Relaxed structures from a DFT study of the Σ13 (510)[001] symmetric tilt grain boundary in C11b MoSi2

They can include metastable forms and reference structures, such as a clean host or a free molecule. Learned potentials proposed many of the starting structures, and made any amorphous part.

One form of the boundary (38 Mo and 76 Si atoms), relaxed in r2SCAN:
114
Lattice="7.8181 0 0 -3.9091 8.163 0 0 0 24.2568" pbc="T T T"
Si 1.643 1.1 0.039
Si 4.226 1.101 0.038
Mo 6.837 1.096 0.051
Si -2.265 6.122 0.649
Si 0.311 6.122 0.644
Mo 2.932 6.122 0.646
Mo 2.935 2.986 1.242
Si 0.311 2.981 1.253
Si 5.547 2.98 1.255
Si -3.601 7.995 1.914
Mo -0.98 7.996 1.932
Si 1.635 7.985 1.917
Mo -0.971 4.874 2.544
Si 1.637 4.884 2.518
Si 4.222 4.9 2.509
Mo 6.822 1.692 3.13
Si 1.645 1.703 3.155
Si 4.217 1.713 3.194
Mo 2.919 6.738 3.78
Si -2.27 6.778 3.848
Si 0.321 6.767 3.843
Si 0.34 3.491 4.265
Mo 2.946 3.624 4.27
Si 5.504 3.588 4.273
Si 5.586 0.53 5.103
Si 0.301 0.618 5.146
Mo 2.906 0.543 5.15
Si 4.245 5.414 5.648
Mo -0.977 5.462 5.725
Si 1.646 5.478 5.668
Si 3.537 3.133 6.583
Si 6.279 3.15 6.558
Mo 1.037 3.206 6.571
Si -2.327 7.215 6.838
Mo 2.991 7.287 6.85
Si 0.415 7.231 6.863
Mo 4.887 1.38 7.696
Si 2.291 1.332 7.773
Si -0.308 1.396 7.753
Si -0.278 4.611 8.318
Mo 4.86 4.625 8.271
Si 2.256 4.7 8.275
Si -0.36 7.669 9.148
Si 2.295 7.573 9.156
Mo -2.918 7.705 9.151
Mo 0.964 2.656 9.641
Si 3.594 2.696 9.573
Si 6.184 2.686 9.577
Si -1.646 5.795 10.227
Mo 0.959 5.773 10.291
Si 3.599 5.785 10.266
Si -0.317 0.802 10.903
Si 2.268 0.818 10.912
Mo 4.893 0.793 10.877
Si -0.32 3.904 11.504
Si 2.263 3.914 11.507
Mo 4.883 3.914 11.489
Mo -2.928 7.067 12.179
Si -0.316 7.061 12.166
Si 2.266 7.063 12.168
Mo 0.977 2.041 12.775
Si 3.598 2.041 12.772
Si 6.174 2.041 12.777
Si -1.638 5.183 13.383
Mo 0.974 5.177 13.37
Si 3.598 5.182 13.381
Si 2.274 0.178 14.045
Si 7.51 0.168 14.042
Mo 4.889 0.167 14.061
Si -0.313 3.263 14.637
Si 2.272 3.279 14.646
Mo 4.88 3.289 14.673
Si -0.308 6.45 15.323
Mo -2.913 6.471 15.258
Si 2.264 6.46 15.283
Mo 0.99 1.425 15.908
Si 3.589 1.396 15.972
Si 6.179 1.385 15.976
Mo 0.963 4.539 16.398
Si -1.595 4.575 16.401
Si 3.569 4.672 16.393
Si -1.677 7.633 17.231
Si 3.608 7.545 17.274
Mo 1.003 7.62 17.279
Si -0.336 2.749 17.776
Si 2.263 2.685 17.797
Mo 4.886 2.701 17.853
Si -2.37 5.013 18.687
Si 0.373 5.03 18.712
Mo 2.872 4.957 18.699
Mo 0.918 0.876 18.978
Si 3.494 0.932 18.991
Si 6.236 0.948 18.966
Mo -0.978 6.783 19.825
Si 1.619 6.831 19.901
Si 4.218 6.767 19.881
Mo -0.951 3.538 20.399
Si 1.653 3.463 20.403
Si 4.187 3.552 20.446
Si 4.269 0.494 21.276
Mo 6.827 0.458 21.28
Si 1.614 0.59 21.285
Si -2.275 5.477 21.706
Si 0.315 5.467 21.701
Mo 2.945 5.507 21.77
Si 0.31 2.378 22.395
Mo 2.951 2.39 22.42
Si 5.555 2.368 22.355
Si 1.642 7.345 23.041
Mo -0.984 7.37 23.005
Si 4.227 7.361 23.031
Mo -0.974 4.249 23.617
Si 1.646 4.249 23.636
Si 4.229 4.259 23.633

One form of the boundary (40 Mo and 80 Si atoms), relaxed in r2SCAN:
120
Lattice="7.8181 0 0 -3.9091 8.163 0 0 0 25.5025" pbc="T T T"
Si -3.238 7.534 0.088
Si -0.671 7.534 0.088
Mo 1.955 7.533 0.096
Si -0.663 4.41 0.673
Mo 1.955 4.41 0.687
Si 4.572 4.41 0.673
Mo 1.955 1.244 1.31
Si 4.57 1.225 1.334
Si 7.157 1.225 1.334
Mo -1.955 6.277 2.008
Si 0.659 6.276 1.973
Si 3.251 6.276 1.973
Si 0.651 3.18 2.514
Si 3.258 3.18 2.514
Mo 5.864 3.153 2.503
Mo 1.955 8.104 3.226
Si -3.244 8.056 3.368
Si -0.665 8.056 3.368
Mo 1.955 5.013 3.833
Si -0.66 5.052 3.85
Si 4.569 5.052 3.85
Si -0.663 1.827 4.241
Si 4.572 1.827 4.241
Mo 1.955 1.858 4.257
Si 0.645 3.682 5.508
Si 3.264 3.682 5.508
Mo 5.864 3.653 5.508
Mo -1.955 6.8 5.508
Si 0.742 6.904 5.508
Si 3.167 6.904 5.508
Si -0.663 1.827 6.776
Si 4.572 1.827 6.776
Mo 1.955 1.858 6.759
Mo 1.955 5.013 7.183
Si -0.66 5.052 7.167
Si 4.569 5.052 7.167
Si -3.244 8.056 7.649
Si -0.665 8.056 7.649
Mo 1.955 8.104 7.791
Si 0.651 3.18 8.503
Si 3.258 3.18 8.503
Mo 5.864 3.153 8.514
Mo -1.955 6.277 9.008
Si 0.659 6.276 9.043
Si 3.251 6.276 9.043
Mo 1.955 1.244 9.707
Si 4.57 1.225 9.683
Si 7.157 1.225 9.683
Si -0.663 4.41 10.344
Mo 1.955 4.41 10.33
Si 4.572 4.41 10.344
Si -3.238 7.534 10.928
Si -0.671 7.534 10.928
Mo 1.955 7.533 10.921
Si 0.669 2.497 11.557
Si 3.24 2.497 11.557
Mo 5.864 2.499 11.591
Mo -1.955 5.664 12.177
Si 0.669 5.666 12.21
Si 3.24 5.666 12.21
Mo 1.955 0.63 12.847
Si 4.58 0.629 12.839
Si 7.147 0.629 12.839
Si -0.663 3.753 13.424
Mo 1.955 3.753 13.438
Si 4.572 3.753 13.424
Si -3.248 6.938 14.085
Si -0.661 6.938 14.085
Mo 1.955 6.919 14.061
Si 0.659 1.886 14.725
Si 3.251 1.886 14.725
Mo 5.864 1.886 14.759
Mo -1.955 5.01 15.254
Si 0.651 4.983 15.265
Si 3.258 4.983 15.265
Mo 1.955 0.059 15.977
Si 4.574 0.107 16.119
Si 7.153 0.107 16.119
Si -0.66 3.11 16.601
Si 4.569 3.11 16.601
Mo 1.955 3.15 16.585
Si -0.663 6.336 16.992
Mo 1.955 6.305 17.009
Si 4.572 6.336 16.992
Si 0.742 1.259 18.26
Si 3.167 1.259 18.26
Mo 5.864 1.363 18.26
Mo -1.955 4.51 18.26
Si 0.645 4.481 18.26
Si 3.264 4.481 18.26
Si -0.663 6.336 19.527
Mo 1.955 6.305 19.511
Si 4.572 6.336 19.527
Si -0.66 3.11 19.918
Si 4.569 3.11 19.918
Mo 1.955 3.15 19.934
Si 4.574 0.107 20.4
Si 7.153 0.107 20.4
Mo 1.955 0.059 20.542
Mo -1.955 5.01 21.265
Si 0.651 4.983 21.254
Si 3.258 4.983 21.254
Si 0.659 1.886 21.794
Si 3.251 1.886 21.794
Mo 5.864 1.886 21.76
Si -3.248 6.938 22.434
Si -0.661 6.938 22.434
Mo 1.955 6.919 22.458
Si -0.663 3.753 23.095
Mo 1.955 3.753 23.081
Si 4.572 3.753 23.095
Mo 1.955 0.63 23.672
Si 4.58 0.629 23.68
Si 7.147 0.629 23.68
Mo -1.955 5.664 24.342
Si 0.669 5.666 24.309
Si 3.24 5.666 24.309
Mo 5.864 2.499 24.928
Si 0.669 2.497 24.962
Si 3.24 2.497 24.962

One form of the boundary (78 Mo and 156 Si atoms), relaxed in r2SCAN:
234
Lattice="7.8181 0 0 0 16.3259 0 0 0 25.12" pbc="T T T"
Mo 0.971 5.395 0.043
Si 3.598 5.408 0.072
Si 6.168 5.409 0.087
Mo 0.971 2.264 0.645
Si 2.257 10.409 0.635
Mo 4.878 10.432 0.649
Si 7.489 10.406 0.632
Si 3.593 2.268 0.659
Si 6.167 2.279 0.655
Mo 0.977 15.476 1.225
Si 3.583 15.49 1.178
Si 6.166 15.507 1.168
Si 2.265 7.286 1.312
Mo 4.885 7.305 1.329
Si 7.488 7.299 1.312
Mo 0.948 12.292 1.789
Si 3.588 12.302 1.827
Si 2.274 4.137 1.949
Si 6.165 12.315 1.858
Mo 4.885 4.132 1.97
Si 7.49 4.15 1.975
Si 2.271 1.032 2.535
Mo 4.87 1.01 2.509
Si 7.49 1.017 2.509
Mo 0.957 9.172 2.512
Si 3.577 9.215 2.569
Si 6.177 9.192 2.574
Si 2.289 14.114 2.894
Mo 4.889 14.229 2.907
Si 7.444 14.197 2.909
Mo 1.002 6.03 3.084
Si 3.616 5.993 3.222
Si 6.201 5.943 3.345
Mo 0.969 2.884 3.799
Si 7.535 11.142 3.765
Si 2.254 11.228 3.812
Mo 4.852 11.191 3.819
Si 3.589 2.942 3.934
Si 6.144 2.896 3.873
Si 6.194 15.99 4.316
Si 2.274 7.779 4.364
Si 7.513 7.783 4.41
Mo 4.893 7.919 4.445
Mo 0.972 16.036 4.37
Si 3.57 16.073 4.377
Si 2.197 5.026 5.113
Mo 4.808 4.82 5.245
Si 0.425 13.746 5.175
Si 5.491 13.731 5.195
Mo 2.996 13.776 5.167
Si 7.505 1.483 5.54
Mo 1.021 9.704 5.527
Si 3.525 9.691 5.478
Si 6.278 9.689 5.472
Si 2.339 1.587 5.58
Mo 4.913 1.425 5.66
Si 7.373 3.988 5.849
Mo 6.85 12.015 6.315
Si 1.648 12.006 6.361
Si 4.251 11.96 6.39
Mo 2.918 7.249 6.847
Si 5.53 7.179 6.778
Si 4.218 15.299 6.827
Mo 6.839 15.302 6.827
Si 0.331 7.403 6.924
Si 1.668 15.309 6.85
Si 4.457 3.105 7.37
Si 1.602 2.141 7.68
Mo 6.873 2.134 7.722
Si 0.345 10.148 7.802
Mo 2.945 10.242 7.778
Si 5.512 10.214 7.773
Si 1.618 5.318 7.981
Mo 6.842 5.314 7.975
Si 4.215 5.396 8.047
Si 0.336 13.395 8.159
Mo 2.931 13.357 8.211
Si 5.554 13.404 8.159
Si 0.326 0.238 8.746
Mo 2.94 0.195 8.746
Si 5.551 0.247 8.704
Si 4.235 8.341 8.792
Si 1.653 8.356 8.884
Mo 6.82 8.359 8.925
Mo 2.934 3.441 9.376
Si 0.335 3.451 9.387
Si 5.574 3.378 9.489
Si 1.643 11.541 9.513
Mo 6.852 11.533 9.462
Si 4.229 11.552 9.516
Si 0.316 6.488 10.011
Mo 2.937 6.504 10.041
Si 5.54 6.495 10.047
Si 1.658 14.682 10
Si 4.231 14.662 10.026
Mo 6.847 14.658 10.016
Si 1.654 1.494 10.617
Si 4.224 1.495 10.581
Mo 6.854 1.486 10.691
Si 0.32 9.65 10.765
Mo 2.938 9.659 10.773
Si 5.543 9.653 10.763
Si 1.653 4.649 11.279
Si 4.224 4.654 11.298
Mo 6.849 4.656 11.269
Si 0.32 12.806 11.351
Mo 2.94 12.801 11.362
Si 5.559 12.803 11.353
Si 0.319 15.913 11.896
Mo 2.94 15.922 11.881
Si 5.558 15.927 11.881
Si 1.65 7.777 11.973
Si 4.217 7.779 11.97
Mo 6.843 7.767 11.957
Si 0.333 2.745 12.494
Si 5.553 2.739 12.494
Mo 2.936 2.755 12.469
Si 1.65 10.917 12.647
Si 4.22 10.918 12.632
Mo 6.847 10.931 12.603
Si 0.329 5.92 13.192
Mo 2.94 5.894 13.209
Si 5.561 5.917 13.195
Si 1.651 14.047 13.215
Si 4.225 14.058 13.219
Mo 6.847 14.062 13.205
Si 1.652 0.819 13.728
Si 4.235 0.836 13.738
Mo 6.841 0.85 13.785
Si 0.33 9.027 13.872
Mo 2.933 9.021 13.889
Si 5.553 9.04 13.872
Mo 6.87 4.034 14.349
Si 1.653 4.011 14.418
Si 4.23 4.024 14.387
Si 0.328 12.176 14.535
Mo 2.933 12.194 14.53
Si 5.544 12.189 14.509
Si 1.642 7.134 15.134
Si 4.241 7.111 15.129
Mo 6.861 7.154 15.072
Si 0.328 15.309 15.069
Mo 2.948 15.316 15.069
Si 5.547 15.294 15.095
Si 0.374 2.129 15.469
Mo 2.929 2.097 15.467
Si 5.53 2.212 15.454
Mo 6.817 10.296 15.644
Si 4.202 10.333 15.782
Si 1.617 10.383 15.905
Si 0.284 5.184 16.325
Mo 2.966 5.135 16.379
Si 5.564 5.098 16.372
Si 1.674 13.43 16.433
Mo 6.849 13.442 16.359
Si 4.229 13.384 16.494
Si 1.624 0.336 16.876
Si 4.248 0.253 16.937
Mo 6.846 0.29 16.93
Si 5.544 8.547 16.924
Mo 2.925 8.407 17.005
Si 0.305 8.543 16.97
Mo 4.822 2.55 17.727
Si 7.393 2.58 17.735
Si 5.621 11.3 17.673
Si 2.327 2.595 17.755
Mo 3.01 11.506 17.805
Si 1.54 6.637 18.032
Si 4.294 6.635 18.038
Mo 6.797 6.622 18.087
Si 5.479 14.739 18.14
Si 0.313 14.843 18.1
Mo 2.906 14.901 18.22
Si 0.445 12.338 18.409
Mo 0.968 4.311 18.875
Si 6.17 4.32 18.921
Si 3.567 4.366 18.95
Si 2.288 9.147 19.338
Mo 0.979 1.024 19.387
Si 3.601 1.027 19.387
Si 6.15 1.017 19.41
Mo 4.9 9.077 19.407
Si 7.487 8.923 19.484
Si 3.361 13.221 19.93
Si 6.217 14.185 20.24
Si 2.306 6.111 20.333
Mo 4.873 6.084 20.338
Mo 0.945 14.192 20.282
Si 7.473 6.178 20.362
Mo 0.976 11.012 20.535
Si 6.201 11.008 20.541
Si 3.603 10.93 20.607
Si 2.264 2.922 20.719
Si 7.482 2.931 20.719
Mo 4.887 2.969 20.771
Si 2.267 16.079 21.264
Mo 4.878 16.13 21.306
Si 7.492 16.088 21.306
Si 3.583 7.985 21.352
Si 6.165 7.97 21.444
Mo 0.998 7.967 21.485
Mo 4.884 12.885 21.936
Si 7.484 12.875 21.947
Mo 0.966 4.793 22.022
Si 2.244 12.948 22.049
Si 3.589 4.774 22.076
Si 6.175 4.785 22.073
Si 6.16 1.644 22.56
Mo 0.971 1.668 22.576
Si 3.587 1.664 22.586
Si 2.278 9.831 22.607
Mo 4.882 9.822 22.601
Si 7.502 9.838 22.571
Si 3.594 14.831 23.141
Si 6.164 14.832 23.177
Si 2.275 6.673 23.323
Mo 4.88 6.667 23.333
Si 7.499 6.676 23.325
Mo 0.964 14.839 23.251
Mo 0.969 11.67 23.829
Si 6.165 11.677 23.839
Si 2.259 3.523 23.913
Mo 4.878 3.525 23.922
Si 7.499 3.52 23.911
Si 3.594 11.671 23.858
Si 2.26 0.399 24.441
Mo 4.878 0.404 24.441
Si 7.499 0.413 24.456
Si 3.601 8.546 24.53
Si 6.168 8.549 24.533
Mo 0.975 8.559 24.517
Mo 4.882 13.571 25.029
Si 2.266 13.586 25.054
Si 7.485 13.581 25.054

One form of the boundary (38 Mo and 76 Si atoms), relaxed in r2SCAN:
114
Lattice="7.8181 0 0 -3.9091 8.163 0 0 0 24.6433" pbc="T T T"
Si -0.662 4.092 0.605
Mo 1.955 4.081 0.597
Si 4.571 4.071 0.589
Mo 1.949 0.937 1.225
Si 4.565 0.938 1.23
Si 7.155 0.929 1.237
Mo -1.947 5.97 1.827
Si 3.255 5.957 1.824
Si 0.672 5.968 1.86
Si 0.666 2.816 2.481
Si 3.236 2.822 2.499
Mo 5.856 2.825 2.505
Si -3.248 7.85 3.142
Si -0.664 7.81 3.116
Mo 1.968 7.83 3.076
Mo 1.987 4.682 3.668
Si -0.633 4.812 3.734
Si 4.561 4.761 3.703
Si 4.555 1.42 4.325
Mo 1.936 1.542 4.344
Si -0.638 1.521 4.356
Si 3.175 6.553 4.941
Mo -1.969 6.606 5.016
Si 0.668 7.146 5.331
Si 0.667 3.475 5.447
Si 3.22 3.427 5.53
Mo 5.85 3.426 5.467
Si 1.288 0.508 6.758
Si 6.372 1.209 6.758
Mo 3.901 1.266 6.758
Si -0.641 5.325 6.758
Mo 1.912 5.304 6.758
Si 4.529 5.357 6.758
Si 3.22 3.427 7.986
Mo 5.85 3.426 8.049
Si 0.667 3.475 8.07
Si 0.668 7.146 8.185
Mo -1.969 6.606 8.5
Si 3.175 6.553 8.575
Si 4.555 1.42 9.191
Si -0.638 1.521 9.16
Mo 1.936 1.542 9.173
Mo 1.987 4.682 9.848
Si -0.633 4.812 9.782
Si 4.561 4.761 9.813
Si -3.248 7.85 10.374
Si -0.664 7.81 10.4
Mo 1.968 7.83 10.441
Si 0.666 2.816 11.035
Si 3.236 2.822 11.017
Mo 5.856 2.825 11.011
Mo -1.947 5.97 11.689
Si 0.672 5.968 11.657
Si 3.255 5.957 11.692
Mo 1.949 0.937 12.292
Si 4.565 0.938 12.286
Si 7.155 0.929 12.279
Si -0.662 4.092 12.911
Mo 1.955 4.081 12.919
Si 4.571 4.071 12.927
Mo 1.96 7.226 13.546
Si -3.246 7.234 13.559
Si -0.656 7.225 13.552
Si 0.654 2.206 14.146
Mo 5.856 2.193 14.148
Si 3.237 2.195 14.181
Mo -1.947 5.338 14.827
Si 0.673 5.341 14.82
Si 3.243 5.347 14.803
Mo 1.941 0.333 15.397
Si 4.573 0.353 15.438
Si 7.157 0.313 15.463
Si -0.652 3.402 16.025
Mo 1.922 3.481 15.99
Si 4.543 3.351 16.056
Si -0.646 6.743 16.647
Mo 1.973 6.621 16.665
Si 4.547 6.642 16.678
Si 0.734 1.61 17.263
Mo 5.878 1.557 17.338
Si 3.241 1.017 17.653
Mo -1.94 4.737 17.789
Si 3.242 4.688 17.768
Si 0.689 4.736 17.851
Si -0.62 2.806 19.08
Si 4.55 2.838 19.08
Mo 1.997 2.859 19.08
Mo 0.008 6.897 19.08
Si -2.463 6.954 19.08
Si 2.621 7.655 19.08
Si 0.689 4.736 20.308
Mo -1.94 4.737 20.371
Si 3.242 4.688 20.391
Si 3.241 1.017 20.506
Mo 5.878 1.557 20.821
Si 0.734 1.61 20.896
Mo 1.973 6.621 21.494
Si 4.547 6.642 21.481
Si -0.646 6.743 21.513
Si -0.652 3.402 22.135
Si 4.543 3.351 22.104
Mo 1.922 3.481 22.169
Si 7.157 0.313 22.696
Si 4.573 0.353 22.722
Mo 1.941 0.333 22.762
Mo -1.947 5.338 23.332
Si 0.673 5.341 23.339
Si 3.243 5.347 23.357
Si 0.654 2.206 24.014
Si 3.237 2.195 23.978
Mo 5.856 2.193 24.011
Si -3.246 7.234 24.6
Si -0.656 7.225 24.608
Mo 1.96 7.226 24.613

The cleaved cell (38 Mo and 76 Si atoms), relaxed in r2SCAN:
114
Lattice="7.8181 0 0 -3.9091 8.163 0 0 0 37.2568" pbc="T T F"
Si 3.602 3.269 6.368
Si 6.175 3.273 6.368
Mo 0.98 3.19 6.465
Si -0.294 1.431 7.644
Si 2.253 1.43 7.644
Mo 4.889 1.421 7.653
Si -0.296 4.479 8.171
Si 2.254 4.479 8.17
Mo 4.888 4.475 8.258
Si -0.292 7.71 8.82
Si 2.25 7.71 8.821
Mo -2.93 7.709 8.873
Si 3.603 2.663 9.433
Si 6.173 2.663 9.433
Mo 0.98 2.666 9.516
Si -1.614 5.813 9.962
Mo 0.978 5.804 10.037
Si 3.572 5.813 9.96
Si -0.311 0.769 10.678
Si 2.27 0.766 10.676
Mo 4.888 0.782 10.732
Si -0.325 3.929 11.308
Si 2.28 3.931 11.309
Mo 4.888 3.919 11.337
Mo -2.929 7.066 11.94
Si -0.314 7.065 11.933
Si 2.273 7.065 11.93
Mo 0.978 2.03 12.577
Si 3.592 2.039 12.564
Si 6.18 2.04 12.568
Si -1.635 5.189 13.17
Mo 0.977 5.189 13.155
Si 3.598 5.186 13.165
Si 2.277 0.175 13.824
Si 7.509 0.167 13.822
Mo 4.89 0.163 13.867
Si -0.312 3.264 14.419
Si 2.273 3.282 14.431
Mo 4.88 3.291 14.479
Mo -2.912 6.474 15.04
Si -0.306 6.454 15.106
Si 2.267 6.464 15.067
Mo 0.992 1.425 15.704
Si 3.59 1.397 15.756
Si 6.182 1.386 15.76
Mo 0.965 4.543 16.186
Si -1.589 4.577 16.185
Si 3.567 4.677 16.179
Si -1.671 7.631 17.018
Si 3.607 7.548 17.061
Mo 1.005 7.614 17.078
Si 2.266 2.685 17.585
Mo 4.888 2.706 17.645
Si -0.335 2.752 17.565
Si -2.368 5.013 18.481
Si 0.376 5.03 18.5
Mo 2.874 4.955 18.488
Mo 0.92 0.873 18.769
Si 3.495 0.931 18.776
Si 6.24 0.949 18.757
Mo -0.976 6.788 19.612
Si 1.62 6.834 19.692
Si 4.221 6.767 19.672
Mo -0.95 3.532 20.179
Si 1.653 3.467 20.196
Si 4.192 3.549 20.239
Si 4.274 0.496 21.072
Mo 6.828 0.461 21.071
Si 1.612 0.596 21.078
Si -2.274 5.479 21.501
Si 0.318 5.468 21.497
Mo 2.946 5.506 21.552
Si 0.312 2.383 22.19
Mo 2.952 2.393 22.217
Si 5.557 2.372 22.151
Si 1.643 7.346 22.838
Mo -0.983 7.373 22.778
Si 4.227 7.364 22.826
Mo -0.973 4.244 23.39
Si 1.645 4.248 23.435
Si 4.231 4.257 23.432
Si 1.643 1.105 24.092
Si 4.228 1.108 24.087
Mo 6.841 1.108 24.102
Si -2.271 6.121 24.693
Si 0.316 6.121 24.689
Mo 2.932 6.111 24.679
Si 0.318 2.984 25.327
Mo 2.935 2.985 25.317
Si 5.55 2.984 25.323
Si -3.584 8.013 25.947
Mo -0.976 8 25.92
Si 1.63 8.01 25.949
Mo -0.976 4.864 26.525
Si 4.225 4.847 26.58
Si 1.643 4.851 26.578
Mo 6.842 1.722 27.22
Si 1.617 1.732 27.296
Si 4.25 1.731 27.295
Mo 2.934 6.747 27.741
Si -2.261 6.745 27.824
Si 0.31 6.744 27.824
Si 0.296 3.629 28.436
Mo 2.934 3.628 28.384
Si 5.572 3.628 28.436
Mo 2.933 0.394 28.999
Si 0.299 0.397 29.086
Si 5.568 0.397 29.086
Mo -0.975 5.503 29.604
Si 1.66 5.512 29.613
Si 4.207 5.512 29.613
Mo 2.934 7.271 30.791
Si -2.262 7.351 30.889
Si 0.312 7.354 30.889

The cleaved cell (38 Mo and 76 Si atoms, net moment 0.9 μB), relaxed in r2SCAN with forces of up to 0.13 eV/Å left:
114
Lattice="7.8181 0 0 -3.9091 8.163 0 0 0 37.2568" pbc="T T F"
Si 4.475 5.209 6.878
Si 1.659 5.474 6.92
Mo -0.841 5.273 7.183
Si 6.24 2.973 7.533
Si 3.523 3.177 7.713
Si 0.457 7.367 7.701
Mo 1.031 3.262 7.788
Mo 3.086 7.165 7.993
Si -2.268 6.869 8.156
Si -0.28 1.371 8.833
Mo 4.88 1.358 8.889
Si 2.269 1.456 9.008
Si 2.277 4.952 9.338
Si -0.279 4.644 9.546
Mo 4.842 4.626 9.496
Si -0.323 7.67 10.235
Si 2.288 7.562 10.257
Mo -2.899 7.714 10.294
Si 3.584 2.733 10.739
Si 6.174 2.673 10.717
Mo 0.919 2.66 10.81
Si -1.638 5.805 11.412
Si 3.592 5.79 11.45
Mo 0.961 5.796 11.482
Si -0.33 0.822 12.043
Mo 4.886 0.798 12.042
Si 2.278 0.814 12.065
Si -0.335 3.919 12.68
Si 2.252 3.921 12.655
Mo 4.874 3.928 12.673
Mo -2.931 7.086 13.334
Si -0.317 7.081 13.323
Si 2.264 7.085 13.33
Si 6.165 2.046 13.929
Mo 0.972 2.05 13.937
Si 3.592 2.053 13.927
Si -1.644 5.197 14.547
Mo 0.967 5.192 14.54
Si 3.589 5.191 14.54
Si 2.271 0.192 15.207
Mo 4.884 0.179 15.23
Si 7.504 0.183 15.202
Si -0.321 3.277 15.794
Si 2.265 3.292 15.806
Mo 4.873 3.3 15.842
Mo -2.918 6.486 16.418
Si 2.259 6.474 16.444
Si -0.314 6.464 16.484
Mo 0.985 1.44 17.072
Si 3.583 1.411 17.133
Si 6.174 1.398 17.136
Si -1.6 4.588 17.561
Mo 0.958 4.552 17.562
Si 3.561 4.686 17.553
Si -1.68 7.644 18.394
Mo 0.998 7.63 18.444
Si 3.601 7.551 18.441
Si -0.343 2.764 18.939
Si 2.258 2.698 18.961
Mo 4.878 2.717 19.018
Si -2.375 5.024 19.856
Si 0.368 5.039 19.877
Mo 2.866 4.971 19.861
Mo 0.912 0.886 20.14
Si 6.231 0.962 20.13
Si 3.487 0.948 20.162
Mo -0.984 6.797 20.982
Si 4.214 6.78 21.046
Si 1.61 6.845 21.066
Mo -0.955 3.543 21.554
Si 1.642 3.475 21.567
Si 4.189 3.56 21.608
Si 4.269 0.502 22.447
Mo 6.821 0.468 22.439
Si 1.601 0.601 22.452
Si -2.283 5.49 22.88
Si 0.312 5.476 22.874
Mo 2.939 5.519 22.929
Si 5.55 2.383 23.527
Si 0.305 2.394 23.565
Mo 2.945 2.408 23.577
Mo -0.991 7.379 24.145
Si 1.634 7.355 24.217
Si 4.222 7.373 24.204
Mo -0.98 4.26 24.777
Si 1.637 4.26 24.809
Si 4.224 4.268 24.808
Si 1.629 1.117 25.45
Si 4.228 1.12 25.444
Mo 6.833 1.107 25.452
Si -2.281 6.123 26.078
Si 0.312 6.124 26.076
Mo 2.925 6.119 26.07
Mo 2.928 2.993 26.648
Si 0.32 2.993 26.71
Si 5.533 2.991 26.707
Si -3.599 8.023 27.327
Mo -0.983 8.013 27.265
Si 1.632 8.021 27.328
Mo -0.983 4.884 27.949
Si 1.634 4.875 28.013
Si 4.221 4.871 28.016
Mo 6.835 1.744 28.549
Si 1.634 1.721 28.613
Si 4.219 1.721 28.613
Mo 2.927 6.804 29.103
Si -2.277 6.782 29.151
Si 0.311 6.78 29.152
Mo 2.926 3.569 29.676
Si 0.386 3.583 29.777
Si 5.465 3.58 29.781
Mo 2.926 0.429 30.33
Si 0.358 0.387 30.379
Si 5.494 0.386 30.379
